Relaxed surfaces of CoNi8Cu6 (P-3m1)

Miller indices refer to the conventional cell with roughly a = 2.5 Å, c = 30.5 Å. A slab's termination, or an adsorbate's site, needn't be the most stable one. Unless it was free, the lattice is the bulk crystal's, which may come from another functional.

A (0001) slab (1 Co, 6 Cu and 8 Ni atoms, net moment 6.6 μB), relaxed in RPBE:
15
Lattice="2.5381 0 0 -1.269 2.198 0 0 0 43.2826" pbc="T T F"
Cu 1.269 0.733 7.101
Cu 0 0 9.239
Cu 0 1.465 11.382
Ni 1.269 0.733 13.483
Ni 0 0 15.516
Ni 0 1.465 17.553
Ni 1.269 0.733 19.611
Co 0 0 21.641
Ni 0 1.465 23.672
Ni 1.269 0.733 25.729
Ni 0 0 27.767
Ni 0 1.465 29.8
Cu 1.269 0.733 31.901
Cu 0 0 34.044
Cu 0 1.465 36.181

A (0001) slab with H added as an adsorbate (4 Co, 24 Cu, 1 H and 32 Ni atoms, net moment 28 μB), relaxed in RPBE with the first 52 atoms held:
61
Lattice="5.0761 0 0 -2.5381 4.396 0 0 0 43.2826" pbc="T T F"
Cu 1.269 0.733 5.851
Cu 3.807 0.733 5.851
Cu 0 2.931 5.851
Cu 2.538 2.931 5.851
Cu 0 0 7.989
Cu 2.538 0 7.989
Cu -1.269 2.198 7.989
Cu 1.269 2.198 7.989
Cu 0 1.465 10.132
Cu 2.538 1.465 10.132
Cu -1.269 3.663 10.132
Cu 1.269 3.663 10.132
Ni 1.269 0.733 12.233
Ni 3.807 0.733 12.233
Ni 0 2.931 12.233
Ni 2.538 2.931 12.233
Ni 0 0 14.266
Ni 2.538 0 14.266
Ni -1.269 2.198 14.266
Ni 1.269 2.198 14.266
Ni 0 1.465 16.303
Ni 2.538 1.465 16.303
Ni -1.269 3.663 16.303
Ni 1.269 3.663 16.303
Ni 1.269 0.733 18.361
Ni 3.807 0.733 18.361
Ni 0 2.931 18.361
Ni 2.538 2.931 18.361
Co 0 0 20.391
Co 2.538 0 20.391
Co -1.269 2.198 20.391
Co 1.269 2.198 20.391
Ni 0 1.465 22.422
Ni 2.538 1.465 22.422
Ni -1.269 3.663 22.422
Ni 1.269 3.663 22.422
Ni 1.269 0.733 24.479
Ni 3.807 0.733 24.479
Ni 0 2.931 24.479
Ni 2.538 2.931 24.479
Ni 0 0 26.517
Ni 2.538 0 26.517
Ni -1.269 2.198 26.517
Ni 1.269 2.198 26.517
Ni 0 1.465 28.55
Ni 2.538 1.465 28.55
Ni -1.269 3.663 28.55
Ni 1.269 3.663 28.55
Cu 1.269 0.733 30.651
Cu 3.807 0.733 30.651
Cu 0 2.931 30.651
Cu 2.538 2.931 30.651
Cu 0 0 32.771
Cu 2.538 0 32.771
Cu 1.269 2.197 32.771
Cu -1.269 2.198 32.885
Cu 1.269 3.663 34.88
Cu 0.001 1.465 35.001
Cu 2.537 1.465 35.001
Cu -1.269 3.664 35.001
H 1.269 0.733 35.944

A (0001) slab with H added as an adsorbate (4 Co, 24 Cu, 1 H and 32 Ni atoms, net moment 28 μB), relaxed in RPBE with the first 52 atoms held:
61
Lattice="5.0761 0 0 -2.5381 4.396 0 0 0 43.2826" pbc="T T F"
Cu 1.269 0.733 5.851
Cu 3.807 0.733 5.851
Cu 0 2.931 5.851
Cu 2.538 2.931 5.851
Cu 0 0 7.989
Cu 2.538 0 7.989
Cu -1.269 2.198 7.989
Cu 1.269 2.198 7.989
Cu 0 1.465 10.132
Cu 2.538 1.465 10.132
Cu -1.269 3.663 10.132
Cu 1.269 3.663 10.132
Ni 1.269 0.733 12.233
Ni 3.807 0.733 12.233
Ni 0 2.931 12.233
Ni 2.538 2.931 12.233
Ni 0 0 14.266
Ni 2.538 0 14.266
Ni -1.269 2.198 14.266
Ni 1.269 2.198 14.266
Ni 0 1.465 16.303
Ni 2.538 1.465 16.303
Ni -1.269 3.663 16.303
Ni 1.269 3.663 16.303
Ni 1.269 0.733 18.361
Ni 3.807 0.733 18.361
Ni 0 2.931 18.361
Ni 2.538 2.931 18.361
Co 0 0 20.391
Co 2.538 0 20.391
Co -1.269 2.198 20.391
Co 1.269 2.198 20.391
Ni 0 1.465 22.422
Ni 2.538 1.465 22.422
Ni -1.269 3.663 22.422
Ni 1.269 3.663 22.422
Ni 1.269 0.733 24.479
Ni 3.807 0.733 24.479
Ni 0 2.931 24.479
Ni 2.538 2.931 24.479
Ni 0 0 26.517
Ni 2.538 0 26.517
Ni -1.269 2.198 26.517
Ni 1.269 2.198 26.517
Ni 0 1.465 28.55
Ni 2.538 1.465 28.55
Ni -1.269 3.663 28.55
Ni 1.269 3.663 28.55
Cu 1.269 0.733 30.651
Cu 3.807 0.733 30.651
Cu 0 2.931 30.651
Cu 2.538 2.931 30.651
Cu 0 0 32.739
Cu -1.267 2.199 32.818
Cu 1.267 2.199 32.818
Cu 0 4.394 32.818
Cu 2.538 1.465 34.928
Cu 0 1.464 34.992
Cu -1.27 3.664 34.992
Cu 1.27 3.664 34.992
H 0 0 35.944

A (0001) slab with S added as an adsorbate (4 Co, 24 Cu, 32 Ni and 1 S atoms, net moment 27.7 μB), relaxed in RPBE with the first 52 atoms held:
61
Lattice="5.0761 0 0 -2.5381 4.396 0 0 0 43.2826" pbc="T T F"
Cu 1.269 0.733 5.851
Cu 3.807 0.733 5.851
Cu 0 2.931 5.851
Cu 2.538 2.931 5.851
Cu 0 0 7.989
Cu 2.538 0 7.989
Cu -1.269 2.198 7.989
Cu 1.269 2.198 7.989
Cu 0 1.465 10.132
Cu 2.538 1.465 10.132
Cu -1.269 3.663 10.132
Cu 1.269 3.663 10.132
Ni 1.269 0.733 12.233
Ni 3.807 0.733 12.233
Ni 0 2.931 12.233
Ni 2.538 2.931 12.233
Ni 0 0 14.266
Ni 2.538 0 14.266
Ni -1.269 2.198 14.266
Ni 1.269 2.198 14.266
Ni 0 1.465 16.303
Ni 2.538 1.465 16.303
Ni -1.269 3.663 16.303
Ni 1.269 3.663 16.303
Ni 1.269 0.733 18.361
Ni 3.807 0.733 18.361
Ni 0 2.931 18.361
Ni 2.538 2.931 18.361
Co 0 0 20.391
Co 2.538 0 20.391
Co -1.269 2.198 20.391
Co 1.269 2.198 20.391
Ni 0 1.465 22.422
Ni 2.538 1.465 22.422
Ni -1.269 3.663 22.422
Ni 1.269 3.663 22.422
Ni 1.269 0.733 24.479
Ni 3.807 0.733 24.479
Ni 0 2.931 24.479
Ni 2.538 2.931 24.479
Ni 0 0 26.517
Ni 2.538 0 26.517
Ni -1.269 2.198 26.517
Ni 1.269 2.198 26.517
Ni 0 1.465 28.55
Ni 2.538 1.465 28.55
Ni -1.269 3.663 28.55
Ni 1.269 3.663 28.55
Cu 1.269 0.733 30.651
Cu 3.807 0.733 30.651
Cu 0 2.931 30.651
Cu 2.538 2.931 30.651
Cu 3.805 2.198 32.792
Cu -0.002 4.395 32.792
Cu 2.537 4.395 32.792
Cu 1.267 2.197 32.873
Cu -1.272 3.662 34.901
Cu 0.025 1.48 34.988
Cu 2.507 1.48 34.987
Cu 1.266 3.629 34.987
S 3.803 0.731 36.643

A (0001) slab with S added as an adsorbate (4 Co, 24 Cu, 32 Ni and 1 S atoms, net moment 27.7 μB), relaxed in RPBE with the first 52 atoms held:
61
Lattice="5.0761 0 0 -2.5381 4.396 0 0 0 43.2826" pbc="T T F"
Cu 1.269 0.733 5.851
Cu 3.807 0.733 5.851
Cu 0 2.931 5.851
Cu 2.538 2.931 5.851
Cu 0 0 7.989
Cu 2.538 0 7.989
Cu -1.269 2.198 7.989
Cu 1.269 2.198 7.989
Cu 0 1.465 10.132
Cu 2.538 1.465 10.132
Cu -1.269 3.663 10.132
Cu 1.269 3.663 10.132
Ni 1.269 0.733 12.233
Ni 3.807 0.733 12.233
Ni 0 2.931 12.233
Ni 2.538 2.931 12.233
Ni 0 0 14.266
Ni 2.538 0 14.266
Ni -1.269 2.198 14.266
Ni 1.269 2.198 14.266
Ni 0 1.465 16.303
Ni 2.538 1.465 16.303
Ni -1.269 3.663 16.303
Ni 1.269 3.663 16.303
Ni 1.269 0.733 18.361
Ni 3.807 0.733 18.361
Ni 0 2.931 18.361
Ni 2.538 2.931 18.361
Co 0 0 20.391
Co 2.538 0 20.391
Co -1.269 2.198 20.391
Co 1.269 2.198 20.391
Ni 0 1.465 22.422
Ni 2.538 1.465 22.422
Ni -1.269 3.663 22.422
Ni 1.269 3.663 22.422
Ni 1.269 0.733 24.479
Ni 3.807 0.733 24.479
Ni 0 2.931 24.479
Ni 2.538 2.931 24.479
Ni 0 0 26.517
Ni 2.538 0 26.517
Ni -1.269 2.198 26.517
Ni 1.269 2.198 26.517
Ni 0 1.465 28.55
Ni 2.538 1.465 28.55
Ni -1.269 3.663 28.55
Ni 1.269 3.663 28.55
Cu 1.269 0.733 30.651
Cu 3.807 0.733 30.651
Cu 0 2.931 30.651
Cu 2.538 2.931 30.651
Cu 0 0 32.764
Cu -1.267 2.199 32.816
Cu 1.267 2.199 32.816
Cu 0 4.393 32.816
Cu 0 1.49 34.959
Cu 2.538 1.465 34.951
Cu -1.248 3.651 34.959
Cu 1.248 3.651 34.959
S 0 0 36.629
